Relaxed structures: amorphous SiO2/HfO2 with an oxide layer of 75% Nd and 25% Ge

Each slab has the added oxide between SiO2 below and HfO2 above. Learned potentials melted, quenched and relaxed it. DFT then relaxed only its middle, for up to 12 steps.

A slab (Ge2Hf24Nd6O109Si24), relaxed in r2SCAN:
165
Lattice="10.5 0 0 0 10.5 0 0 0 29" pbc="T T F"
O 4.682 3.587 5.082
O 3.889 1.062 5.166
O 7.399 4.626 5.194
O 5.248 6.187 5.159
O 4.439 8.883 5.256
O 2.062 2.992 5.519
O 0.279 1.008 5.598
Si 5.783 4.693 5.577
Si 3.622 2.554 5.805
O 9.86 3.636 5.77
O 9.553 6.292 5.928
O 8.658 9.953 5.855
Si 5.192 7.603 5.954
Si 4.602 10.347 5.963
O 6.201 0.14 6.131
Si 0.587 2.57 6.09
Si 8.778 4.847 6.094
O 6.732 8.081 6.231
O 0.325 8.695 6.365
Si 10.162 10.208 6.396
Si 7.301 9.563 6.633
Si 10.303 7.266 7.019
O 5.727 4.439 7.17
O 4.367 7.405 7.324
O 3.867 2.398 7.425
O 4.069 10.345 7.508
O 8.222 4.952 7.641
O 1.017 6.368 7.635
O 0.714 2.523 7.706
O 10.142 0.188 7.95
O 7.586 9.566 8.236
Si 6.739 4.906 8.327
O 9.318 7.638 8.263
Si 4.22 1.172 8.45
Si 10.347 1.604 8.717
Si 4.479 6.776 8.798
O 8.887 2.239 9.008
O 3.219 5.841 8.982
O 5.947 6.109 8.987
Si 1.656 6.207 9.223
Si 8.456 8.626 9.211
O 5.619 1.197 9.257
O 6.762 3.723 9.437
O 3.069 1.131 9.54
O 4.654 7.951 9.935
O 1.128 4.87 10.009
O 0.538 1.291 10.083
Si 7.951 2.901 10.129
O 7.415 7.805 10.126
O 1.666 7.564 10.221
O 9.28 9.504 10.273
Si 1.998 1.156 10.723
Si 5.871 0.938 10.844
Si 6.011 8.215 10.822
O 8.757 4.04 10.941
O 7.342 1.721 11.149
O 6.034 9.826 11.153
Si 1.758 4.197 11.421
O 2.1 10.152 11.389
O 2.091 2.584 11.497
Si 1.713 8.539 11.601
O 3.049 5.005 11.836
O 4.812 1.407 11.91
Si 9.543 9.554 11.875
O 5.925 7.371 12.183
O 0.186 8.454 12.166
O 9.944 0.551 12.31
Ge 9.343 4.406 12.508
O 0.57 4.491 12.517
O 2.668 8.123 12.85
O 8.239 9.362 12.856
Nd 4.122 6.305 13.224
Hf 8.421 1.081 13.453
O 8.968 2.995 13.535
O 8.787 5.648 13.57
Nd 4.807 10.47 13.686
Nd 7.314 7.539 14.125
O 5.609 4.951 14.34
O 6.696 0.82 14.484
O 4.94 8.301 14.592
O 9.31 0.696 15.215
O 1.484 3.857 15.366
O 0.432 9.049 15.368
Nd 9.666 4.22 15.502
Nd 2.6 8.609 15.524
O 3.627 0.321 15.619
O 3.251 6.138 15.608
Ge 6.381 4.547 15.768
O 8.196 8.889 15.783
Si 9.571 9.683 15.835
O 7.502 3.269 15.981
Si 2.006 5.179 16.037
O 7.582 5.913 15.99
O 0.639 6.119 16.189
Nd 7.369 1.125 16.811
O 5.36 2.341 17.38
Hf 3.922 0.939 17.478
O 9.614 2.358 17.472
O 5.663 4.926 17.453
O 9.69 10.14 17.488
O 5.573 10.186 17.571
O 2.274 2.247 17.68
O 2.378 4.964 17.688
O 2.344 7.501 17.741
O 2.141 10.146 17.658
O 9.362 4.965 17.827
Hf 0.634 1.176 18.041
Hf 7.571 6.178 17.967
Hf 4.085 6.366 18.091
Hf 0.437 6.389 18.218
O 6.007 7.413 18.16
O 9.045 7.46 18.267
O 7.478 2.449 19.136
Hf 5.707 3.448 19.11
Hf 9.209 3.484 19.2
Hf 5.652 9.135 19.215
Hf 2.341 3.571 19.272
Hf 2.329 8.947 19.262
Hf 9.413 9.141 19.273
O 4.021 7.798 19.513
O 0.543 2.52 19.574
O 4.018 2.519 19.579
O 7.45 5.022 19.637
O 4.071 5.081 19.619
O 0.585 7.898 19.555
O 7.555 9.896 19.623
O 3.975 10.325 19.637
O 0.653 5.08 19.712
O 0.516 10.41 19.709
O 2.283 3.89 21.36
O 5.782 3.889 21.36
O 9.277 3.891 21.363
O 2.293 9.14 21.357
O 5.794 9.139 21.361
O 9.288 9.142 21.357
O 2.285 1.169 21.55
O 5.787 1.168 21.557
O 9.286 1.172 21.554
O 2.287 6.418 21.554
O 5.789 6.419 21.556
O 9.288 6.419 21.555
Hf 0.535 0.056 21.836
Hf 4.036 0.055 21.84
Hf 7.537 0.055 21.843
Hf 0.536 5.305 21.843
Hf 4.037 5.305 21.841
Hf 7.536 5.304 21.844
Hf 2.283 2.64 22.943
Hf 5.783 2.643 22.946
Hf 9.283 2.641 22.947
Hf 2.29 7.893 22.942
Hf 5.791 7.892 22.947
Hf 9.29 7.892 22.944
O 0.528 3.937 23.317
O 4.032 3.94 23.318
O 7.526 3.937 23.321
O 0.539 9.188 23.309
O 4.041 9.191 23.318
O 7.542 9.188 23.319
O 0.535 1.494 23.367
O 4.031 1.497 23.366
O 7.535 1.494 23.371
O 0.54 6.746 23.37
O 4.038 6.749 23.366
O 7.54 6.745 23.372

A slab (Ge2Hf24Nd6O109Si24), relaxed in r2SCAN:
165
Lattice="10.5 0 0 0 10.5 0 0 0 29" pbc="T T F"
O 6.951 3.549 5
O 6.337 0.711 5.07
O 8.089 6.135 5.326
O 4.456 2.57 5.371
O 9.718 8.455 5.383
Si 6.037 2.273 5.512
O 1.895 8.942 5.535
O 7.079 8.586 5.552
O 0.237 0.528 5.677
Si 8.378 7.651 5.918
O 2.039 2.406 6.008
Si 7.242 4.876 5.973
Si 0.393 9.435 5.976
O 4.548 9.423 6.042
Si 6.135 9.835 5.992
O 3.613 6.975 6.062
O 5.799 5.492 6.366
Si 3.227 8.515 6.39
O 9.952 2.892 6.498
Si 0.662 1.818 6.583
Si 3.451 2.865 6.627
O 3.433 4.455 6.909
Si 4.321 5.8 6.932
O 6.229 2.314 7.11
O 8.01 4.345 7.317
O 8.595 7.397 7.506
O 6.647 10.227 7.489
O 0.296 9.447 7.589
Si 8.977 3.139 7.781
O 3.767 2.085 8.044
O 2.76 8.645 7.964
Si 6.831 1.205 8.11
O 0.946 1.65 8.194
O 8.358 1.677 8.212
O 4.397 6.359 8.429
Si 1.286 8.733 8.651
O 0.512 7.299 8.828
Si 9.343 7.431 8.967
O 9.888 3.432 9.11
O 5.914 1.201 9.435
Si 4.35 1.689 9.495
Si 0.731 2.589 9.532
O 8.758 6.118 9.732
O 6.146 5.154 9.872
Si 4.779 6.067 9.937
O 8.962 8.729 9.892
O 1.749 3.74 10.049
O 3.348 0.566 10.063
O 1.349 9.429 10.086
O 4.433 2.93 10.496
Si 7.58 5.366 10.578
O 0.882 1.464 10.719
O 3.508 5.543 10.725
O 5.147 7.47 10.669
Si 1.953 0.23 10.818
O 8.322 4.151 11.292
Si 2.32 4.613 11.326
Si 8.621 9.327 11.415
O 8.732 0.4 11.689
O 6.985 9.062 11.679
O 7.284 6.438 11.81
Si 6.19 7.68 11.862
Si 4.482 2.939 12.136
O 1.215 5.476 12.07
O 2.276 10.315 12.354
O 3.101 3.735 12.482
O 9.271 8.342 12.549
O 4.342 1.394 12.625
Nd 7.826 2.356 12.604
O 5.873 3.477 12.661
Nd 9.633 5.856 12.721
O 5.645 7.664 13.371
Si 3.229 0.571 13.455
O 9.012 3.808 13.977
O 2.278 1.556 14.31
Nd 7.689 8.403 14.42
O 4.002 10.024 14.423
O 9.072 6.607 14.73
Nd 3.729 7.546 14.715
O 7.098 0.008 15.18
O 5.229 2.134 15.47
Si 9.279 3.668 15.579
O 10.118 2.265 15.746
O 1.747 7.869 15.761
O 4.685 5.79 15.94
Hf 5.223 0.2 16.087
Hf 1.697 2.03 16.08
O 10.264 4.769 16.254
O 7.86 3.628 16.43
O 4.753 8.579 16.434
Hf 4.964 3.759 16.494
O 7.289 7.313 16.538
O 9.619 8.63 16.547
O 0.747 0.209 16.556
O 2.969 3.609 16.6
Hf 9.231 6.531 16.735
Ge 0.846 8.951 16.701
Nd 8.723 0.584 16.83
O 3.262 0.81 16.983
Hf 5.584 7.075 17.488
O 6.465 10.301 17.742
O 5.777 2.574 18.112
O 5.799 5.037 18.113
O 0.213 6.468 18.21
O 1.226 2.312 18.296
Nd 2.004 4.971 18.324
O 8.333 5.653 18.362
O 1.357 9.112 18.43
O 8.845 2.189 18.519
Hf 2.147 0.513 18.639
Hf 7.58 3.815 18.576
O 8.954 10.047 18.9
O 3.825 6.339 18.986
O 6.083 7.819 19.305
Hf 7.095 9.499 19.422
O 3.712 3.756 19.722
O 3.61 0.728 19.839
Ge 4.836 5.124 19.756
Hf 4.987 2.069 19.895
Hf 10.288 2.537 19.86
Hf 9.699 6.003 19.953
Hf 10.369 9.051 19.954
O 8.751 7.805 20.112
O 8.884 4.042 20.178
O 0.877 4.234 20.215
O 0.725 0.56 20.277
O 6.422 0.647 20.39
O 6.219 4.068 20.358
O 0.845 7.394 20.462
O 5.006 2.304 22.004
O 10.257 2.304 21.997
O 5.006 5.804 22.005
O 10.257 5.805 21.999
O 5.007 9.303 22.004
O 10.258 9.303 21.999
O 2.284 2.299 22.199
O 7.532 2.299 22.2
O 2.284 5.799 22.198
O 7.533 5.8 22.199
O 2.286 9.299 22.196
O 7.535 9.298 22.2
Hf 1.172 0.549 22.483
Hf 6.422 0.548 22.488
Hf 1.172 4.049 22.482
Hf 6.421 4.049 22.488
Hf 1.172 7.549 22.482
Hf 6.421 7.549 22.488
Hf 3.757 2.298 23.589
Hf 9.009 2.299 23.583
Hf 3.756 5.798 23.588
Hf 9.008 5.799 23.584
Hf 3.757 9.297 23.587
Hf 9.009 9.297 23.586
O 2.612 0.549 24.011
O 7.864 0.548 24.011
O 5.053 0.551 23.96
O 10.304 0.553 23.956
O 2.612 4.05 24.01
O 7.864 4.049 24.01
O 5.053 4.051 23.962
O 10.304 4.05 23.954
O 2.611 7.549 24.009
O 7.864 7.548 24.013
O 5.053 7.552 23.962
O 10.305 7.552 23.956

A slab (Ge2Hf24Nd6O109Si24), relaxed in r2SCAN:
165
Lattice="10.5 0 0 0 10.5 0 0 0 29" pbc="T T F"
O 7.549 8.555 5.065
O 9.002 6.321 5.246
O 10.416 8.448 5.202
O 5.518 10.246 5.409
O 6.22 2.295 5.597
Si 8.935 7.883 5.606
O 3.552 1.296 5.707
O 8.865 1.651 5.79
O 2.268 9.375 5.818
O 0.997 1.225 5.935
O 2.024 6.709 5.859
O 0.493 4.634 6.005
Si 5.123 1.172 6.087
O 8.237 4.099 6.056
Si 1.264 8.144 6.106
Si 6.49 9.203 6.144
Si 2.34 0.419 6.341
Si 7.66 2.62 6.309
Si 9.44 5.14 6.275
Si 1.809 5.321 6.725
Si 10.136 1.412 6.76
O 3.163 4.462 7.027
O 5.609 8.139 6.999
O 8.773 8.165 7.215
O 7.305 10.165 7.192
O 9.89 0.076 7.638
O 5.156 1.197 7.725
O 0.75 8.021 7.655
O 10.246 2.674 7.788
O 9.471 5.821 7.752
O 7.465 2.416 7.913
Si 8.641 9.618 7.917
O 2.434 0.303 7.951
O 1.423 5.681 8.278
O 5.323 3.706 8.425
Si 4.047 4.688 8.419
O 4.529 6.225 8.431
Si 0.167 6.698 8.451
Si 5.025 7.752 8.475
Si 6.013 2.256 8.622
O 3.753 8.69 8.892
Si 2.846 9.943 9.254
Si 0.115 2.493 9.413
O 8.194 9.607 9.492
O 1.723 2.502 9.611
O 6.154 8.015 9.612
O 3.364 4.468 9.858
O 10.102 6.914 9.9
O 1.551 9.247 9.942
O 6.25 2.279 10.193
O 3.641 0.352 10.28
O 10.124 1.189 10.322
O 10.05 3.741 10.335
Si 6.888 9.232 10.433
Si 2.712 3.25 10.661
O 5.966 10.46 10.979
Si 4.57 0.918 11.524
O 3.764 2.389 11.471
Nd 8.634 6.571 11.532
Si 1.38 8.962 11.505
Si 6.893 2.749 11.628
O 8.095 1.645 11.821
O 1.78 3.991 11.804
O 7.414 8.617 11.819
Si 9.652 1.208 11.892
Si 0.138 3.908 11.859
O 10.399 8.343 11.872
O 7.264 4.254 11.972
O 1.443 10.386 12.291
O 2.425 8.037 12.363
O 5.826 2.017 12.641
O 10.217 5.247 12.576
O 10.368 2.485 12.677
O 4.301 0.056 12.885
O 9.382 0.047 13.039
Nd 6.816 10.475 13.416
Nd 2.029 5.818 13.538
Ge 10.007 8.916 13.503
O 8.802 7.679 13.766
Hf 2.693 9.709 13.857
O 4.188 5.387 14.299
O 0.816 8.927 14.595
Nd 5.886 3.897 14.832
O 4.096 8.644 14.799
O 2.216 0.855 14.934
O 0.977 4.296 14.998
O 7.803 1.574 15.072
Nd 0.164 2.211 15.308
O 7.891 9.513 15.426
O 4.456 2.439 15.459
O 6.355 6.392 15.599
O 2.183 6.593 15.698
Hf 4.175 6.922 15.685
Hf 8.055 7.385 15.688
O 9.373 5.998 15.91
Si 8.062 0.453 16.255
Ge 3.278 1.497 16.253
Hf 0.671 5.498 16.64
O 9.598 0.644 16.809
O 1.779 2.17 16.987
O 3.913 0.23 17.232
O 6.23 4.223 17.208
O 6.953 0.467 17.423
O 10.415 3.791 17.62
O 4.573 6.962 17.593
O 7.713 7.513 17.669
O 0.243 7.199 17.872
Hf 6.274 6.087 18.015
O 3.811 3.156 18.269
O 2.077 5.285 18.311
Hf 1.903 3.135 18.753
Nd 0.388 10.492 18.75
Hf 5.62 3.312 18.937
O 2.583 8.823 18.999
O 8.094 5.479 19.094
O 8.584 9.368 19.148
O 7.665 2.437 19.16
Hf 9.137 7.311 19.2
Hf 3.847 10.364 19.195
Hf 9.165 3.742 19.273
Hf 1.722 7.034 19.319
Hf 7.125 0.163 19.363
O 2.363 1.207 19.375
O 0.058 2.169 19.698
O 5.505 5.169 19.68
O 5.619 9.308 19.655
O 5.345 1.465 19.768
O 0.058 5.528 19.868
O 0.257 8.483 19.892
O 3.973 0.095 21.411
O 9.223 0.094 21.403
O 3.968 3.599 21.413
O 9.22 3.602 21.403
O 3.969 7.096 21.413
O 9.22 7.094 21.403
O 1.25 0.091 21.602
O 6.497 0.093 21.604
O 1.248 3.59 21.605
O 6.494 3.594 21.608
O 1.248 7.09 21.607
O 6.496 7.093 21.609
Hf 0.138 1.839 21.887
Hf 5.385 1.843 21.897
Hf 0.134 5.341 21.89
Hf 5.383 5.344 21.898
Hf 0.137 8.839 21.888
Hf 5.386 8.844 21.896
Hf 2.72 0.089 22.994
Hf 7.974 0.092 22.989
Hf 2.718 3.589 22.997
Hf 7.972 3.593 22.991
Hf 2.72 7.089 22.997
Hf 7.973 7.091 22.992
O 1.573 1.838 23.418
O 4.016 1.843 23.368
O 6.828 1.842 23.418
O 9.267 1.845 23.357
O 1.572 5.338 23.42
O 4.013 5.344 23.371
O 6.826 5.343 23.421
O 9.266 5.346 23.364
O 1.573 8.841 23.419
O 4.015 8.842 23.368
O 6.827 8.845 23.419
O 9.268 8.842 23.359

A slab (Ge2Hf24Nd6O109Si24), relaxed in r2SCAN:
165
Lattice="10.5 0 0 0 10.5 0 0 0 29" pbc="T T F"
O 5.884 4.93 5.188
O 6.747 2.186 5.275
O 7.482 9.965 5.341
O 4.007 6.961 5.473
O 6.456 7.503 5.486
O 4.28 2.982 5.637
O 2.08 8.963 5.681
O 2.395 1.121 5.757
Si 5.82 3.424 5.844
O 1.711 3.65 5.841
O 1.597 6.34 5.81
Si 5.43 6.338 5.916
Si 7.099 0.85 6.141
Si 2.645 7.499 6.162
O 8.898 7.745 6.199
Si 7.484 8.54 6.152
Si 2.865 2.581 6.277
O 9.919 5.189 6.26
Si 1.023 4.974 6.452
Si 1.762 10.338 6.511
O 0.201 0.15 6.841
O 5.765 0.5 7.041
Si 9.241 6.435 7.089
O 8.332 1.097 7.161
O 6.34 3.605 7.385
O 5.428 6.012 7.531
O 7.07 8.876 7.7
O 7.943 5.783 7.781
O 2.886 7.628 7.767
O 3.097 2.569 7.877
Si 9.657 0.679 7.971
O 2.472 10.2 7.955
O 1.308 4.886 8.054
Si 6.574 5.019 8.168
O 10.321 6.966 8.211
Si 6.027 9.979 8.291
Si 3.154 8.936 8.689
O 10.076 2.051 8.765
O 4.735 9.194 8.819
O 9.311 9.975 8.974
Si 0.627 5.88 9.149
Si 3.251 2.439 9.464
O 6.47 0.426 9.551
O 6.406 5.044 9.727
O 3.928 1.024 9.938
O 10.025 4.974 9.934
O 1.796 2.431 10.147
Si 0.306 1.932 10.223
O 4.069 3.594 10.229
O 2.631 8.714 10.237
O 1.671 6.33 10.253
Si 9.573 9.691 10.542
Si 5.362 0.771 10.687
O 0.261 0.406 10.817
O 10.221 8.298 10.921
Si 2.645 7.279 11.143
Si 6.896 5.233 11.239
Si 9.598 4.299 11.308
O 4.084 6.658 11.331
O 10.092 2.753 11.423
O 8.036 4.087 11.384
O 8.403 10.026 11.589
O 5.557 2.063 11.652
O 5.295 9.985 11.678
Si 4.615 3.439 11.784
O 7.261 6.63 11.871
O 5.755 4.558 12.153
O 10.066 5.207 12.569
Nd 1.75 10.019 12.551
O 2.123 7.648 12.668
Nd 9.028 7.743 12.835
O 3.594 3.8 12.932
Si 5.501 10.046 13.269
Nd 9.128 0.88 13.386
Nd 4.457 6.03 13.461
O 10.311 9.493 13.54
O 0.915 1.46 13.684
O 4.288 0.588 13.758
O 6.873 0.026 13.998
O 5.283 8.603 14.009
Ge 9.984 4.855 14.312
O 8.447 4.011 14.637
O 2.453 9.667 14.746
O 10.038 6.54 14.758
O 0.836 4.009 14.867
Si 3.58 0.216 15.169
O 8.018 8.084 15.185
Nd 1.665 7.683 15.419
Hf 0.946 2.138 15.548
O 5.863 5.061 15.544
O 3.556 6.465 15.568
Hf 6.441 9.151 15.71
O 9.7 1.136 15.75
O 2.803 1.383 16.03
Ge 7.329 4.247 16.029
O 4.591 10.185 16.314
O 10.446 8.803 16.498
Hf 9.185 7.233 16.67
O 7.331 0.063 16.896
O 8.202 5.431 17.081
Hf 4.719 6.02 17.13
O 6.013 7.723 17.087
O 7.349 2.954 17.2
Hf 9.43 10.335 17.249
O 0.437 6.248 17.259
O 0.831 3.12 17.422
O 2.688 8.751 17.52
Hf 2.996 0.237 17.943
O 0.912 0.585 17.951
O 3.159 4.942 17.988
O 8.424 8.442 18.082
O 5.801 4.789 18.29
Hf 6.754 1.222 18.524
O 4.656 1.436 18.489
Hf 1.165 4.905 18.468
O 8.921 1.105 18.777
Hf 7.772 4.549 18.97
O 4.63 7.263 19.026
Hf 0.165 2.118 19.136
O 9.721 3.96 19.136
Hf 6.602 8.085 19.066
Hf 2.867 8.01 19.35
Nd 4.35 3.578 19.562
O 6.725 10 19.638
O 6.91 2.895 19.769
O 1.913 3.041 19.767
O 1.768 6.441 19.776
O 7.405 6.396 19.767
O 2.646 9.977 19.773
O 0.448 1.222 21.419
O 5.7 1.219 21.422
O 0.445 4.709 21.43
O 5.696 4.708 21.424
O 0.447 8.208 21.419
O 5.698 8.209 21.417
O 2.973 1.212 21.61
O 8.223 1.215 21.618
O 2.969 4.708 21.624
O 8.221 4.712 21.627
O 2.969 8.206 21.608
O 8.22 8.213 21.615
Hf 1.853 2.959 21.91
Hf 7.105 2.963 21.912
Hf 1.853 6.456 21.909
Hf 7.105 6.461 21.906
Hf 1.857 9.96 21.897
Hf 7.108 9.963 21.905
Hf 4.439 1.209 23.001
Hf 9.692 1.213 23.004
Hf 4.441 4.707 23.006
Hf 9.689 4.711 23.013
Hf 4.438 8.206 22.996
Hf 9.689 8.212 23.002
O 0.481 2.959 23.383
O 3.29 2.955 23.436
O 5.729 2.961 23.381
O 8.541 2.962 23.44
O 0.479 6.464 23.38
O 3.291 6.462 23.432
O 5.729 6.46 23.373
O 8.539 6.467 23.434
O 0.481 9.963 23.364
O 3.29 9.957 23.422
O 5.729 9.96 23.368
O 8.542 9.962 23.433

A slab (Ge2Hf24Nd6O109Si24), relaxed in r2SCAN:
165
Lattice="10.5 0 0 0 10.5 0 0 0 29" pbc="T T F"
O 0.84 8.941 5.008
O 9.098 7.178 5.251
O 5.346 7.885 5.327
O 3.725 9.862 5.272
O 8.989 4.465 5.513
O 6.382 10.398 5.462
O 1.665 0.791 5.575
O 8.192 1.866 5.668
O 2.261 3.598 5.74
O 4.191 5.452 5.704
O 6.791 5.821 5.728
Si 2.143 9.735 5.713
Si 9.937 8.491 5.787
Si 5.168 9.394 5.895
O 8.937 9.77 5.877
Si 8.383 5.905 5.997
Si 5.375 6.476 6.126
Si 7.77 0.373 6.176
Si 1.586 2.216 6.337
Si 9.028 3.075 6.365
O 0.037 2.566 6.543
Si 2.922 4.879 6.531
O 1.899 6.135 6.77
O 2.336 8.826 7.074
O 10.449 7.977 7.242
O 5.347 9.317 7.524
O 8.534 5.994 7.623
Si 1.474 7.513 7.55
O 2.355 1.893 7.724
O 5.153 6.781 7.723
O 7.542 0.557 7.772
O 8.458 3.424 7.863
O 3.437 4.273 7.962
Si 5.214 8.133 8.638
Si 8.52 4.809 8.733
Si 2.932 2.97 8.777
O 1.501 7.242 9.14
Si 7.722 0.842 9.374
O 3.848 8.342 9.408
O 7.068 4.966 9.478
O 4.238 2.389 9.576
O 6.459 8.264 9.67
O 8.831 10.246 9.817
O 1.754 3.074 9.885
O 6.237 0.681 10.012
O 9.559 4.581 9.951
O 8.256 2.218 10.13
O 0.795 0.524 10.521
O 3.691 0.058 10.59
Si 4.817 1.226 10.551
O 4.679 6.026 10.559
Si 6.114 5.339 10.741
Si 1.228 7.505 10.71
O 10.37 8.443 10.875
Si 3.73 8.977 10.872
Si 10.022 10.059 10.896
Si 1.223 2.022 11.028
Si 9.069 3.336 10.989
Si 6.453 8.103 11.297
O 1.012 6.165 11.544
O 7.018 6.574 11.532
O 2.376 8.376 11.479
O 10.406 2.716 11.621
O 5.738 4.095 11.682
O 4.978 8.551 11.83
O 4.933 1.564 12.138
O 7.508 9.025 12.066
O 2.327 2.062 12.182
O 8.356 4.102 12.2
Nd 9.372 6.221 12.446
O 9.553 10.461 12.383
Nd 3.659 5.146 12.471
Si 3.608 1.768 13.158
Si 8.175 10.047 13.177
Nd 6.481 3.16 13.639
O 7.373 0.865 13.671
O 4.013 3.192 13.795
O 5.435 5.847 13.761
O 3.348 0.509 14.087
O 10.468 6.223 14.287
O 8.458 9.188 14.505
O 3.019 5.972 14.788
O 8.193 3.471 15.071
Ge 4.769 6.127 15.343
Hf 1.257 6.122 15.671
Nd 3.63 9.746 15.905
Nd 7.781 0.139 16.044
O 4.921 7.749 16.088
O 5.236 4.707 16.224
O 1.284 8.021 16.214
O 5.454 0.683 16.322
Ge 9.372 3.313 16.255
O 0.23 4.472 16.411
O 9.819 1.605 16.485
O 6.83 9.412 17.828
O 8.883 3.743 17.904
O 9.719 9.692 17.864
O 4.014 2.722 18.044
O 1.466 6.161 18.005
O 1.775 10.006 17.958
O 6.578 2.739 18.082
O 6.673 6.176 18.111
O 4.138 6.262 18.116
Hf 0.532 8.176 18.053
Hf 5.282 4.472 18.225
O 4.305 9.703 18.171
Hf 0.315 0.995 18.251
Hf 5.291 1.146 18.309
O 1.158 2.869 18.344
Hf 5.446 7.894 18.355
Hf 0.097 4.705 18.628
O 9.529 6.858 18.718
O 9.251 1.356 19.406
Hf 7.915 2.852 19.623
Nd 8.152 9.765 19.577
Hf 2.738 2.776 19.672
Hf 7.885 6.119 19.682
Hf 2.849 6.257 19.659
Hf 2.903 9.79 19.716
O 3.889 4.486 19.841
O 3.904 1.05 19.908
O 3.99 7.984 19.933
O 1.392 8.119 19.946
O 6.647 1.056 20.03
O 1.372 0.924 20.113
O 6.575 4.488 20.077
O 9.18 4.53 20.109
O 6.751 7.872 20.093
O 1.411 4.618 20.18
O 2.524 2.758 21.804
O 7.773 2.769 21.795
O 2.526 6.264 21.802
O 7.776 6.255 21.795
O 2.522 9.76 21.803
O 7.771 9.757 21.794
O 5.246 2.762 21.99
O 10.499 2.763 21.99
O 0.002 6.263 21.994
O 5.249 6.261 21.988
O 5.245 9.762 21.991
O 10.496 9.762 21.989
Hf 1.116 1.012 22.285
Hf 6.362 1.012 22.278
Hf 1.118 4.512 22.286
Hf 6.37 4.512 22.281
Hf 1.118 8.013 22.288
Hf 6.365 8.012 22.277
Hf 3.784 2.76 23.386
Hf 9.031 2.761 23.379
Hf 3.786 6.26 23.384
Hf 9.031 6.259 23.381
Hf 3.781 9.76 23.386
Hf 9.029 9.76 23.378
O 7.739 1.013 23.743
O 7.74 8.009 23.747
O 2.49 1.01 23.757
O 4.932 1.012 23.81
O 10.179 1.011 23.807
O 2.495 4.513 23.756
O 4.937 4.511 23.808
O 7.742 4.514 23.756
O 10.184 4.51 23.809
O 2.492 8.013 23.759
O 4.935 8.01 23.807
O 10.181 8.013 23.811
